Relaxed surfaces of TiCCrMn (P4/nmm)

Miller indices refer to the conventional cell with roughly a = 3.0 Å, c = 10.2 Å. A slab's termination, or an adsorbate's site, needn't be the most stable one. Unless it was free, the lattice is the bulk crystal's, which may come from another functional.

A (001) slab (4 C, 4 Cr, 4 Mn and 4 Ti atoms), relaxed in r2SCAN:
16
Lattice="3.0682 0 0 0 3.0682 0 0 0 33.0507" pbc="T T F"
C 0.767 0.767 7.331
Ti 2.301 2.301 7.427
Cr 0.767 0.767 9.384
Mn 2.301 2.301 10.565
Mn 0.767 0.767 12.283
Cr 2.301 2.301 13.458
Ti 0.767 0.767 15.502
C 2.301 2.301 15.451
Ti 2.301 2.301 17.548
C 0.767 0.767 17.599
Cr 0.767 0.767 19.592
Mn 2.301 2.301 20.767
Mn 0.767 0.767 22.486
Cr 2.301 2.301 23.667
Ti 0.767 0.767 25.624
C 2.301 2.301 25.72

A (110) slab (20 C, 20 Cr, 20 Mn and 20 Ti atoms), relaxed in r2SCAN:
80
Lattice="4.339 0 0 0 20.3972 0 0 0 23.3781" pbc="T T F"
C 2.17 1.032 7.311
Mn 0 4.246 7.278
Mn 2.17 5.952 7.278
C 0 9.166 7.311
C 2.17 11.231 7.311
Mn 0 14.445 7.278
Mn 2.17 16.151 7.278
C 0 19.365 7.311
Ti 0 0.991 7.43
Cr 2.17 3.014 7.385
Cr 0 7.184 7.385
Ti 2.17 9.207 7.43
Ti 0 11.19 7.43
Cr 2.17 13.213 7.385
Cr 0 17.383 7.385
Ti 2.17 19.406 7.43
Ti 2.17 1.022 9.545
C 0 1.08 9.512
Cr 0 3.087 9.526
Mn 2.17 4.236 9.483
Mn 0 5.962 9.483
Cr 2.17 7.111 9.526
C 2.17 9.119 9.512
Ti 0 9.177 9.545
Ti 2.17 11.221 9.545
C 0 11.279 9.512
Cr 0 13.286 9.526
Mn 2.17 14.435 9.483
Mn 0 16.161 9.483
Cr 2.17 17.31 9.526
C 2.17 19.317 9.512
Ti 0 19.375 9.545
Ti 0 1.026 11.689
C 2.17 1.083 11.689
Cr 2.17 3.081 11.689
Mn 0 4.244 11.689
Mn 2.17 5.955 11.689
Cr 0 7.118 11.689
C 0 9.116 11.689
Ti 2.17 9.172 11.689
Ti 0 11.225 11.689
C 2.17 11.281 11.689
Cr 2.17 13.279 11.689
Mn 0 14.443 11.689
Mn 2.17 16.153 11.689
Cr 0 17.317 11.689
C 0 19.314 11.689
Ti 2.17 19.371 11.689
Ti 2.17 1.022 13.833
Ti 0 9.177 13.833
Ti 2.17 11.221 13.833
Ti 0 19.375 13.833
C 0 1.08 13.866
Cr 0 3.087 13.852
Mn 2.17 4.236 13.895
Mn 0 5.962 13.895
Cr 2.17 7.111 13.852
C 2.17 9.119 13.866
C 0 11.279 13.866
Cr 0 13.286 13.852
Mn 2.17 14.435 13.895
Mn 0 16.161 13.895
Cr 2.17 17.31 13.852
C 2.17 19.317 13.866
Ti 0 0.991 15.948
Ti 2.17 9.207 15.948
Ti 0 11.19 15.948
Ti 2.17 19.406 15.948
Cr 2.17 3.014 15.993
Cr 0 7.184 15.993
Cr 2.17 13.213 15.993
Cr 0 17.383 15.993
C 2.17 1.032 16.067
Mn 0 4.246 16.1
Mn 2.17 5.952 16.1
C 0 9.166 16.067
C 2.17 11.231 16.067
Mn 0 14.445 16.1
Mn 2.17 16.151 16.1
C 0 19.365 16.067

A (111) slab (20 C, 20 Cr, 20 Mn and 20 Ti atoms), relaxed in r2SCAN:
80
Lattice="4.339 0 0 0 20.8537 0 0 0 24.9538" pbc="T T F"
Mn 2.17 5.63 7.273
Mn 0 16.057 7.273
Cr 0 6.891 7.628
Cr 2.17 17.318 7.628
C 0 8.828 7.982
C 2.17 19.254 7.982
Ti 2.17 8.833 8.107
Ti 0 19.259 8.107
C 0 0.4 8.433
C 2.17 10.827 8.433
Ti 2.17 0.342 8.549
Ti 0 10.768 8.549
Cr 0 2.315 8.923
Cr 2.17 12.742 8.923
Mn 2.17 3.433 9.101
Mn 0 13.86 9.101
Mn 0 5.125 9.361
Mn 2.17 15.552 9.361
Cr 2.17 6.292 9.672
Cr 0 16.718 9.672
C 2.17 8.268 10.111
C 0 18.695 10.111
Ti 0 8.326 10.16
Ti 2.17 18.753 10.16
Ti 2.17 10.32 10.616
C 0 10.374 10.596
Ti 0 20.747 10.616
C 2.17 20.801 10.596
Cr 2.17 1.89 11.05
Cr 0 12.317 11.05
Mn 0 3.009 11.234
Mn 2.17 13.436 11.234
Mn 2.17 4.69 11.563
Mn 0 15.117 11.563
Cr 0 5.834 11.789
Cr 2.17 16.261 11.789
C 0 7.788 12.235
Ti 2.17 7.847 12.246
C 2.17 18.214 12.235
Ti 0 18.274 12.246
Ti 0 9.847 12.708
C 2.17 9.906 12.719
C 0 20.333 12.719
Ti 2.17 20.274 12.708
Cr 0 1.433 13.164
Cr 2.17 11.859 13.164
Mn 2.17 2.576 13.391
Mn 0 13.003 13.391
Mn 0 4.258 13.72
Mn 2.17 14.685 13.72
Cr 2.17 5.377 13.904
Cr 0 15.804 13.904
Ti 0 7.374 14.338
Ti 2.17 17.8 14.338
C 2.17 7.32 14.357
C 0 17.746 14.357
C 0 9.426 14.843
Ti 2.17 9.368 14.793
Ti 0 19.794 14.793
C 2.17 19.853 14.843
Cr 2.17 0.975 15.282
Cr 0 11.402 15.282
Mn 0 2.142 15.593
Mn 2.17 12.569 15.593
Mn 2.17 3.834 15.853
Mn 0 14.261 15.853
Cr 0 4.952 16.031
Cr 2.17 15.379 16.031
Ti 2.17 6.925 16.405
Ti 0 17.352 16.405
C 0 6.867 16.52
C 2.17 17.294 16.52
Ti 0 8.861 16.847
Ti 2.17 19.288 16.847
C 2.17 8.866 16.972
C 0 19.293 16.972
Cr 0 0.375 17.326
Cr 2.17 10.802 17.326
Mn 2.17 1.637 17.681
Mn 0 12.064 17.681

A (112) slab (24 C, 24 Cr, 24 Mn and 24 Ti atoms), relaxed in r2SCAN:
96
Lattice="4.339 0 0 0 22.1666 0 0 0 28.0039" pbc="T T F"
Mn 0 4.33 7.297
Cr 2.17 5.413 7.897
Cr 2.17 16.48 7.893
C 2.17 7.259 8.595
C 2.17 18.374 8.552
Mn 0 1.764 8.7
Ti 0 7.24 8.716
Ti 0 18.363 8.722
Mn 2.17 14.269 9.31
Mn 2.17 3.421 9.36
C 0 9.138 9.423
C 0 20.217 9.436
Ti 2.17 9.055 9.528
Ti 2.17 20.155 9.52
Cr 0 4.466 9.783
Cr 0 15.518 9.787
Cr 0 10.926 10.266
Cr 0 21.979 10.279
Mn 2.17 0.927 10.447
C 0 6.309 10.58
Ti 2.17 6.35 10.636
C 0 17.402 10.564
Ti 2.17 17.444 10.627
Mn 2.17 11.914 10.717
Mn 0 13.533 11.239
Mn 0 2.491 11.272
Ti 0 8.22 11.467
C 2.17 8.27 11.461
Ti 0 19.308 11.47
C 2.17 19.36 11.451
Cr 2.17 3.613 11.777
Cr 2.17 14.651 11.77
Cr 2.17 21.204 12.238
Cr 2.17 10.069 12.308
C 2.17 5.437 12.57
Ti 0 5.484 12.6
C 2.17 16.508 12.556
Ti 0 16.567 12.593
Mn 0 0.065 12.692
Mn 0 11.139 12.666
Mn 2.17 1.647 13.248
Mn 2.17 12.725 13.327
C 0 7.408 13.443
Ti 2.17 7.351 13.427
Ti 2.17 18.438 13.428
C 0 18.492 13.444
Cr 0 2.742 13.743
Cr 0 13.818 13.747
Cr 0 9.229 14.26
Cr 0 20.319 14.256
C 0 4.563 14.561
Ti 2.17 4.62 14.576
C 0 15.645 14.56
Ti 2.17 15.699 14.576
Mn 2.17 21.412 14.677
Mn 2.17 10.323 14.756
Mn 0 0.831 15.338
Mn 0 11.905 15.311
Ti 0 6.487 15.404
C 2.17 6.534 15.434
Ti 0 17.57 15.411
C 2.17 17.629 15.448
Cr 2.17 1.902 15.696
Cr 2.17 12.933 15.765
Cr 2.17 8.358 16.226
Cr 2.17 19.486 16.234
C 2.17 3.701 16.543
Ti 0 3.751 16.536
Ti 0 14.829 16.534
C 2.17 14.776 16.552
Mn 0 9.48 16.731
Mn 0 20.604 16.765
Mn 2.17 0.057 17.287
Ti 2.17 5.621 17.368
C 0 5.662 17.423
C 0 16.734 17.44
Ti 2.17 16.693 17.377
Mn 2.17 11.044 17.556
Cr 0 1.046 17.738
Cr 0 12.158 17.724
Cr 0 7.505 18.22
Cr 0 18.618 18.217
Ti 2.17 2.916 18.476
Ti 2.17 13.982 18.484
C 0 2.834 18.581
Mn 2.17 8.55 18.643
C 0 13.919 18.568
Mn 2.17 19.867 18.694
Ti 0 4.732 19.288
Mn 0 10.207 19.303
Ti 0 15.774 19.282
C 2.17 4.712 19.409
C 2.17 15.762 19.451
Cr 2.17 6.559 20.107
Cr 2.17 17.656 20.111
Mn 0 7.641 20.706
